Relaxed structures: Rb2MgMnF6

In Rb2MgMnF6, a fraction x of the Rb atoms was replaced by Cs. Every composition used one cell of 10 atoms with 2 of these sites, and the atoms and the lattice relaxed.

Rb2MgMnF6 (P4/mmm), spin-polarized, not the ground state, relaxed in r2SCAN (VASP):
{"group": "P4/mmm", "cell": {"a": 5.851, "c": 4.149}, "sites": [["F", "1b", 0, 0, 0.5], ["F", "1d", 0.5, 0.5, 0.5], ["F", "4j", 0.2413, 0.2413, 0], ["Mg", "1a", 0, 0, 0], ["Mn", "1c", 0.5, 0.5, 0], ["Rb", "2e", 0, 0.5, 0.5]]}

Rb2MgMnF6 (P4/mmm), spin-polarized, not the ground state, relaxed in mBEEF (VASP):
{"group": "P4/mmm", "cell": {"a": 5.909, "c": 4.187}, "sites": [["F", "1b", 0, 0, 0.5], ["F", "1d", 0.5, 0.5, 0.5], ["F", "4j", 0.2412, 0.2412, 0], ["Mg", "1a", 0, 0, 0], ["Mn", "1c", 0.5, 0.5, 0], ["Rb", "2e", 0, 0.5, 0.5]]}

Rb2MgMnF6 (P4/mmm), spin-polarized, not the ground state, relaxed in PBEsol+U (SIESTA):
{"group": "P4/mmm", "cell": {"a": 5.871, "c": 4.164}, "sites": [["F", "1b", 0, 0, 0.5], ["F", "1d", 0.5, 0.5, 0.5], ["F", "4j", 0.2431, 0.2431, 0], ["Mg", "1a", 0, 0, 0], ["Mn", "1c", 0.5, 0.5, 0], ["Rb", "2e", 0, 0.5, 0.5]]}

CsRbMgMnF6 (Pmmm), spin-polarized, relaxed in PBEsol (VASP):
{"group": "Pmmm", "cell": {"a": 4.184, "b": 5.902, "c": 5.941}, "sites": [["Cs", "1d", 0.5, 0, 0.5], ["F", "1b", 0.5, 0, 0], ["F", "1h", 0.5, 0.5, 0.5], ["F", "4u", 0, 0.248, 0.2367], ["Mg", "1a", 0, 0, 0], ["Mn", "1g", 0, 0.5, 0.5], ["Rb", "1f", 0.5, 0.5, 0]]}

CsRbMgMnF6 (Pmmm), spin-polarized, relaxed in mBEEF (VASP):
{"group": "Pmmm", "cell": {"a": 4.245, "b": 5.976, "c": 6.013}, "sites": [["Cs", "1d", 0.5, 0, 0.5], ["F", "1b", 0.5, 0, 0], ["F", "1h", 0.5, 0.5, 0.5], ["F", "4u", 0, 0.2466, 0.2354], ["Mg", "1a", 0, 0, 0], ["Mn", "1g", 0, 0.5, 0.5], ["Rb", "1f", 0.5, 0.5, 0]]}

CsRbMgMnF6 (Pmmm), spin-polarized, relaxed in PBEsol+U (SIESTA):
{"group": "Pmmm", "cell": {"a": 4.205, "b": 5.924, "c": 5.953}, "sites": [["Cs", "1d", 0.5, 0, 0.5], ["F", "1b", 0.5, 0, 0], ["F", "1h", 0.5, 0.5, 0.5], ["F", "4u", 0, 0.2484, 0.2379], ["Mg", "1a", 0, 0, 0], ["Mn", "1g", 0, 0.5, 0.5], ["Rb", "1f", 0.5, 0.5, 0]]}

Cs2MgMnF6 (P4/mmm), spin-polarized, relaxed in PBEsol (VASP):
{"group": "P4/mmm", "cell": {"a": 5.986, "c": 4.239}, "sites": [["Cs", "2e", 0, 0.5, 0.5], ["F", "1b", 0, 0, 0.5], ["F", "1d", 0.5, 0.5, 0.5], ["F", "4j", 0.2424, 0.2424, 0], ["Mg", "1a", 0, 0, 0], ["Mn", "1c", 0.5, 0.5, 0]]}

Cs2MgMnF6 (P4/mmm), spin-polarized, relaxed in PBEsol+U (SIESTA):
{"group": "P4/mmm", "cell": {"a": 5.997, "c": 4.25}, "sites": [["Cs", "2e", 0, 0.5, 0.5], ["F", "1b", 0, 0, 0.5], ["F", "1d", 0.5, 0.5, 0.5], ["F", "4j", 0.2432, 0.2432, 0], ["Mg", "1a", 0, 0, 0], ["Mn", "1c", 0.5, 0.5, 0]]}
